Relaxed crystal structures

WB6 (Pmmm), relaxed in r2SCAN:
{"group": "Pmmm", "cell": {"a": 2.853, "b": 4.012, "c": 4.949}, "sites": [["W", "1a", 0, 0, 0], ["B", "2r", 0, 0.5, 0.1878], ["B", "4v", 0.5, 0.262, 0.3244]]}

WB6 (R-3c), relaxed in r2SCAN:
{"group": "R-3c", "cell": {"a": 9.025, "c": 18.892}, "sites": [["W", "6a", 0, 0, 0.25], ["W", "18e", 0.3353, 0, 0.25], ["B", "36f", 0.1186, 0.0011, 0.0805], ["B", "36f", 0.2278, 0.1142, 0.0005], ["B", "36f", 0.2226, 0.1099, 0.1644], ["B", "36f", 0.1077, 0.219, 0.1642]]}

WB6 (Pmm2), relaxed in r2SCAN:
{"group": "Pmm2", "cell": {"a": 5.169, "b": 6.301, "c": 8.997}, "sites": [["W", "1a", 0, 0, 0.3333], ["W", "1c", 0.5, 0, 0.8549], ["W", "1b", 0, 0.5, 0.6716], ["W", "1d", 0.5, 0.5, 0.1766], ["W", "1b", 0, 0.5, 0.0078], ["B", "1a", 0, 0, 0.8883], ["B", "2e", 0.1819, 0, 0.0673], ["B", "1d", 0.5, 0.5, 0.6269], ["B", "2f", 0.321, 0.5, 0.4503], ["B", "4i", 0.3331, 0.2527, 0.0106], ["B", "4i", 0.1694, 0.2477, 0.1755], ["B", "4i", 0.1663, 0.2468, 0.8394], ["B", "4i", 0.1683, 0.2466, 0.5067], ["B", "4i", 0.3348, 0.2501, 0.6724], ["B", "4i", 0.334, 0.2524, 0.3435]]}

WB6 (R-3m), relaxed in r2SCAN:
{"group": "R-3m", "cell": {"a": 5.183, "c": 28.669}, "sites": [["W", "6c", 0, 0, 0.3341], ["W", "6c", 0, 0, 0.1095], ["B", "18h", 0.547, 0.453, 0.1105], ["B", "36i", 0.3345, -0.0016, 0.0561], ["B", "18g", 0.3309, 0, 0.5]]}

WB6 (R-3m), relaxed in r2SCAN:
{"group": "R-3m", "cell": {"a": 5.224, "c": 28.234}, "sites": [["W", "6c", 0, 0, 0.3325], ["W", "6c", 0, 0, 0.1092], ["B", "18h", 0.4504, 0.5496, 0.1129], ["B", "36i", 0.336, 0.0006, 0.0565], ["B", "18g", 0.3381, 0, 0.5]]}

WB6 (C2/m), relaxed in r2SCAN:
{"group": "C2/m", "cell": {"a": 8.957, "b": 5.12, "c": 25.94, "beta": 96.81}, "sites": [["W", "4i", 0.9139, 0, 0.2574], ["W", "4i", 0.25, 0, 0.2542], ["W", "4i", 0.9575, 0, 0.3771], ["W", "4i", 0.6249, 0, 0.3784], ["W", "4i", 0.6663, 0, 0.4996], ["B", "4i", 0.7718, 0, 0.1312], ["B", "4i", 0.976, 0, 0.132], ["B", "4i", 0.9433, 0, 0.0234], ["B", "4i", 0.7384, 0, 0.0188], ["B", "8j", 0.8404, 0.2833, 0.0419], ["B", "8j", 0.8634, 0.2969, 0.1117], ["B", "8j", 0.6861, 0.1716, 0.0755], ["B", "8j", 0.0191, 0.1762, 0.0776], ["B", "8j", 0.7263, 0.1599, 0.1939], ["B", "8j", 0.0595, 0.1647, 0.1931], ["B", "8j", 0.9011, 0.3364, 0.197], ["B", "8j", 0.7687, 0.1686, 0.3165], ["B", "8j", 0.1046, 0.168, 0.3163], ["B", "8j", 0.9374, 0.3357, 0.3165], ["B", "8j", 0.8129, 0.1682, 0.4387], ["B", "8j", 0.1456, 0.165, 0.4387], ["B", "8j", 0.9783, 0.3319, 0.439]]}

WB6 (P-1), relaxed in r2SCAN:
{"group": "P-1", "cell": {"a": 5.161, "b": 5.169, "c": 25.422, "alpha": 85.71, "beta": 92.01, "gamma": 119.95}, "sites": [["W", "2i", 0.0101, 0.5969, 0.2529], ["W", "2i", 0.6732, 0.9265, 0.2529], ["W", "2i", 0.3352, 0.2132, 0.3767], ["W", "2i", 0.0015, 0.5455, 0.3756], ["W", "2i", 0.3332, 0.1664, 0.4998], ["B", "2i", 0.5155, 0.6517, 0.0757], ["B", "2i", 0.8336, 0.9886, 0.0792], ["B", "2i", 0.167, 0.6474, 0.0771], ["B", "2i", 0.1868, 0.9851, 0.0777], ["B", "2i", 0.2857, 0.5044, 0.1317], ["B", "2i", 0.0823, 0.0945, 0.1331], ["B", "2i", 0.463, 0.3074, 0.1129], ["B", "2i", 0.8898, 0.3059, 0.1151], ["B", "2i", 0.4595, 0.3278, 0.0431], ["B", "2i", 0.891, 0.3283, 0.0434], ["B", "2i", 0.0655, 0.1215, 0.0236], ["B", "2i", 0.2678, 0.5265, 0.0194], ["B", "2i", 0.345, 0.6253, 0.1928], ["B", "2i", 0.0047, 0.9436, 0.1946], ["B", "2i", 0.6729, 0.2891, 0.1771], ["B", "2i", 0.6703, 0.6145, 0.1924], ["B", "2i", 0.3389, 0.9538, 0.1922], ["B", "2i", 0.0151, 0.2854, 0.1882], ["B", "2i", 0.3378, 0.5709, 0.314], ["B", "2i", 0.0003, 0.9043, 0.3144], ["B", "2i", 0.6679, 0.2351, 0.3135], ["B", "2i", 0.6662, 0.5683, 0.3138], ["B", "2i", 0.3379, 0.9072, 0.314], ["B", "2i", 0.0052, 0.2352, 0.3142], ["B", "2i", 0.3343, 0.5251, 0.438], ["B", "2i", -0.0008, 0.8546, 0.438], ["B", "2i", 0.6694, 0.1899, 0.4379], ["B", "2i", 0.6692, 0.525, 0.438], ["B", "2i", 0.3342, 0.8548, 0.438], ["B", "2i", -0.0009, 0.1894, 0.438]]}

WB5 (Pmmn), no spin, relaxed in r2SCAN:
{"group": "Pmmn", "origin": 1, "cell": {"a": 5.181, "b": 6.364, "c": 8.963}, "sites": [["W", "2a", 0, 0, 0.0813], ["W", "2b", 0, 0.5, 0.4126], ["W", "2b", 0, 0.5, 0.7519], ["B", "2a", 0, 0, 0.6291], ["B", "4f", 0.1806, 0, 0.8091], ["B", "8g", 0.333, 0.2482, 0.7516], ["B", "8g", 0.1692, 0.2439, 0.9158], ["B", "8g", 0.1651, 0.2437, 0.5822]]}

WB6 (P63/m), relaxed in r2SCAN:
{"group": "P6_3/m", "cell": {"a": 9.008, "c": 6.323}, "sites": [["W", "2c", "1/3", "2/3", 0.25], ["W", "6h", 0.3337, 0.0054, 0.25], ["B", "6h", 0.884, 0.0022, 0.25], ["B", "6h", 0.5463, 0.3319, 0.25], ["B", "12i", 0.2255, 0.1138, -0.0019], ["B", "12i", 0.5541, 0.7746, 0.9964], ["B", "12i", 0.4438, 0.8891, 0.9941]]}

WB6 (P63/mmc), relaxed in r2SCAN:
{"group": "P6_3/mmc", "cell": {"a": 2.936, "c": 44.511}, "sites": [["W", "2b", 0, 0, 0.25], ["W", "4f", "1/3", "2/3", 0.1271], ["B", "4e", 0, 0, 0.0187], ["B", "4e", 0, 0, 0.0545], ["B", "4e", 0, 0, 0.0926], ["B", "4e", 0, 0, 0.1611], ["B", "4e", 0, 0, 0.1998], ["B", "4f", "1/3", "2/3", 0.036], ["B", "4f", "1/3", "2/3", 0.0768], ["B", "4f", "1/3", "2/3", 0.1771], ["B", "4f", "1/3", "2/3", 0.2157]]}
